Relaxed structures: Fm-3m Pt(111) on P-6m2 TaN(11-20)

13 cells of Pt(111) on 6 of TaN(11-20), with [13-4] along [1-103]; the film is strained by +1.2% and −0.5% in the plane and −0.3% along its normal. The learned potential PET-MAD placed the film on the substrate, for up to three pairs of terminations. DFT then relaxed up to 6 Å on each side of the interface, with the rest of the substrate held and the rest of the film rigid, and the same atoms of each slab alone.

The interface (N48Pt78Ta48), relaxed in r2SCAN+rVV10:
174
Lattice="8.6423 5.0758 0 -8.6423 5.0758 0 0 0 38.4" pbc="T T F"
N -1.435 0.935 7.423
N 1.445 0.935 7.423
Ta -2.876 2.41 7.379
Ta 0.004 2.41 7.379
Ta 2.885 2.41 7.379
N -4.316 6.011 7.423
N -1.435 6.011 7.423
N 1.445 6.011 7.423
N 4.326 6.011 7.423
Ta -2.876 7.486 7.379
Ta 0.004 7.486 7.379
Ta 2.885 7.486 7.379
Ta 0.005 0.008 8.704
N -4.32 3.382 8.727
N -1.439 3.382 8.727
N 1.442 3.382 8.727
N 4.323 3.382 8.727
Ta -5.756 5.084 8.704
Ta -2.876 5.084 8.704
Ta 0.005 5.084 8.704
Ta 2.886 5.084 8.704
Ta 5.767 5.084 8.704
N -1.439 8.458 8.727
N 1.442 8.458 8.727
Ta -2.878 2.537 10.22
Ta 0.003 2.537 10.22
Ta 2.884 2.537 10.22
N -7.202 5.919 10.237
N -4.322 5.92 10.237
N -1.441 5.919 10.237
N 1.44 5.92 10.237
N 4.321 5.92 10.237
N 7.201 5.919 10.237
Ta -2.878 7.612 10.22
Ta 0.003 7.612 10.22
Ta 2.884 7.612 10.22
Ta 0.001 0 11.672
N -4.322 3.395 11.677
N -1.441 3.395 11.677
N 1.44 3.395 11.677
N 4.32 3.395 11.677
Ta -5.76 5.076 11.672
Ta -2.879 5.076 11.672
Ta 0.001 5.076 11.672
Ta 2.882 5.076 11.672
Ta 5.763 5.076 11.672
N -1.441 8.47 11.677
N 1.44 8.47 11.677
N -1.435 0.851 13.141
N 1.444 0.851 13.143
Ta -2.877 2.54 13.145
Ta 2.884 2.536 13.149
N -4.318 5.925 13.142
N -1.435 5.927 13.146
N 1.443 5.926 13.145
N 4.324 5.921 13.133
Ta 2.884 7.613 13.147
Ta 0.003 2.543 13.151
Ta -2.877 7.613 13.152
Ta 0.004 7.615 13.156
N -4.316 3.372 14.588
N -1.441 3.387 14.602
N 1.446 3.378 14.61
N 4.321 3.365 14.6
Ta -8.633 5.077 14.607
Ta -5.755 5.073 14.609
Ta -2.876 5.079 14.608
Ta 0.007 5.081 14.613
Ta 2.887 5.065 14.598
Ta 5.77 5.065 14.594
N -1.434 8.449 14.615
N 1.455 8.45 14.609
N 4.337 5.887 16.007
N -1.421 0.867 16.07
N 1.438 0.866 16.092
Ta -2.878 2.55 16.085
Ta 2.876 2.541 16.102
Ta -0.008 2.556 16.094
N -4.318 5.926 16.078
N -1.431 5.947 16.115
N 1.467 5.925 16.134
Ta -2.861 7.612 16.114
Ta 0.021 7.63 16.117
Ta 2.898 7.614 16.093
N -4.31 3.487 17.279
N 4.33 3.462 17.341
N -1.46 3.535 17.37
N 1.39 3.503 17.38
N 1.468 8.523 17.394
N -1.387 8.563 17.413
Ta -0.008 5.021 17.534
Ta 2.961 4.994 17.543
Ta 5.816 5.024 17.504
Ta 0.011 10.132 17.521
Ta -5.782 5.002 17.55
Ta -2.913 5.033 17.553
Pt 4.532 7.079 18.699
Pt 3.566 2.307 18.893
Pt -1.332 1.172 19.52
Pt 1.091 3.312 19.502
Pt -1.709 3.776 19.573
Pt 1.848 8.205 19.556
Pt -1.033 8.653 19.612
Pt -7.272 5.779 19.658
Pt -2.651 6.591 19.669
Pt -4.572 4.78 19.838
Pt -0.016 6.165 19.772
Pt 5.04 4.633 19.917
Pt 2.556 5.579 19.961
Pt 0.168 1.859 21.863
Pt -2.495 2.589 21.884
Pt 4.778 2.929 21.935
Pt 2.184 3.755 21.95
Pt -0.473 4.519 21.949
Pt 0.789 9.296 21.922
Pt -5.169 3.373 21.967
Pt 6.774 4.958 21.998
Pt -3.105 5.282 22.049
Pt -5.788 6.125 21.976
Pt -1.212 7.31 22.01
Pt 4.126 5.827 22.106
Pt 1.427 6.612 22.097
Pt -0.288 0.321 24.206
Pt 1.702 2.229 24.21
Pt -0.947 3.02 24.216
Pt -3.615 3.778 24.238
Pt 3.685 4.162 24.24
Pt -6.291 4.584 24.231
Pt 1.041 4.964 24.242
Pt -2.314 8.504 24.249
Pt -1.592 5.753 24.262
Pt 5.703 6.164 24.252
Pt -4.267 6.519 24.257
Pt 3.008 6.941 24.294
Pt 0.333 7.758 24.268
Pt -1.42 1.459 26.483
Pt 3.233 2.63 26.483
Pt 0.574 3.411 26.483
Pt -2.085 4.192 26.483
Pt 5.228 4.582 26.483
Pt -4.744 4.973 26.483
Pt 2.569 5.363 26.483
Pt -7.403 5.754 26.483
Pt -0.091 6.144 26.483
Pt -2.75 6.925 26.483
Pt 4.563 7.316 26.483
Pt 1.904 8.097 26.483
Pt -0.755 8.877 26.483
Pt 0.137 1.853 28.724
Pt -2.523 2.634 28.724
Pt 4.79 3.024 28.724
Pt -5.182 3.414 28.724
Pt 2.131 3.805 28.724
Pt -0.528 4.586 28.724
Pt 6.785 4.976 28.724
Pt -3.187 5.367 28.724
Pt 4.125 5.757 28.724
Pt -5.847 6.148 28.724
Pt 1.466 6.538 28.724
Pt -1.193 7.319 28.724
Pt 0.801 9.271 28.724
Pt -0.302 0.296 31.004
Pt 1.692 2.248 31.004
Pt -0.967 3.029 31.004
Pt -3.626 3.81 31.004
Pt 3.687 4.2 31.004
Pt -6.285 4.591 31.004
Pt 1.027 4.981 31.004
Pt -1.632 5.762 31.004
Pt 5.681 6.153 31.004
Pt -4.291 6.543 31.004
Pt 3.022 6.934 31.004
Pt 0.363 7.715 31.004
Pt -2.297 8.495 31.004

The strained slab of Fm-3m Pt(111) alone (Pt78), relaxed in r2SCAN+rVV10:
78
Lattice="8.6423 5.0758 0 -8.6423 5.0758 0 0 0 25.6" pbc="T T F"
Pt -1.369 1.389 7.187
Pt 3.284 2.561 7.187
Pt 0.625 3.341 7.187
Pt -2.034 4.122 7.187
Pt 5.279 4.513 7.187
Pt -4.693 4.903 7.187
Pt 2.619 5.294 7.187
Pt -7.352 5.684 7.188
Pt -0.04 6.075 7.187
Pt -2.699 6.855 7.187
Pt 4.614 7.246 7.187
Pt 1.955 8.027 7.187
Pt -0.705 8.808 7.187
Pt 0.19 1.775 9.463
Pt -2.469 2.556 9.463
Pt 4.844 2.946 9.463
Pt -5.129 3.337 9.463
Pt 2.184 3.727 9.463
Pt -0.475 4.508 9.463
Pt 6.838 4.898 9.463
Pt -3.134 5.289 9.463
Pt 4.179 5.679 9.463
Pt -5.793 6.07 9.463
Pt 1.52 6.46 9.463
Pt -1.14 7.241 9.463
Pt 0.854 9.193 9.463
Pt -0.242 0.221 11.694
Pt 1.752 2.173 11.694
Pt -0.907 2.954 11.694
Pt -3.567 3.735 11.694
Pt 3.746 4.125 11.694
Pt -6.226 4.516 11.694
Pt 1.087 4.906 11.694
Pt -1.572 5.687 11.694
Pt 5.741 6.077 11.694
Pt -4.231 6.468 11.694
Pt 3.082 6.858 11.694
Pt 0.422 7.639 11.694
Pt -2.237 8.42 11.694
Pt -1.349 1.4 13.92
Pt 3.305 2.571 13.92
Pt 0.646 3.352 13.92
Pt -2.013 4.133 13.92
Pt 5.299 4.524 13.92
Pt -4.673 4.914 13.92
Pt 2.64 5.304 13.92
Pt -7.332 5.695 13.92
Pt -0.019 6.085 13.92
Pt -2.678 6.866 13.92
Pt 4.635 7.257 13.92
Pt 1.975 8.038 13.92
Pt -0.684 8.819 13.92
Pt 0.208 1.794 16.16
Pt -2.451 2.575 16.16
Pt 4.862 2.965 16.16
Pt -5.11 3.356 16.16
Pt 2.203 3.746 16.16
Pt -0.457 4.527 16.16
Pt 6.856 4.917 16.16
Pt -3.116 5.308 16.16
Pt 4.197 5.698 16.16
Pt -5.775 6.089 16.16
Pt 1.538 6.479 16.16
Pt -1.121 7.26 16.16
Pt 0.873 9.212 16.16
Pt -0.231 0.237 18.441
Pt 1.764 2.189 18.441
Pt -0.895 2.97 18.441
Pt -3.554 3.751 18.441
Pt 3.758 4.142 18.441
Pt -6.214 4.532 18.441
Pt 1.099 4.923 18.441
Pt -1.56 5.703 18.441
Pt 5.753 6.094 18.441
Pt -4.219 6.484 18.441
Pt 3.093 6.875 18.441
Pt 0.434 7.656 18.441
Pt -2.225 8.437 18.441
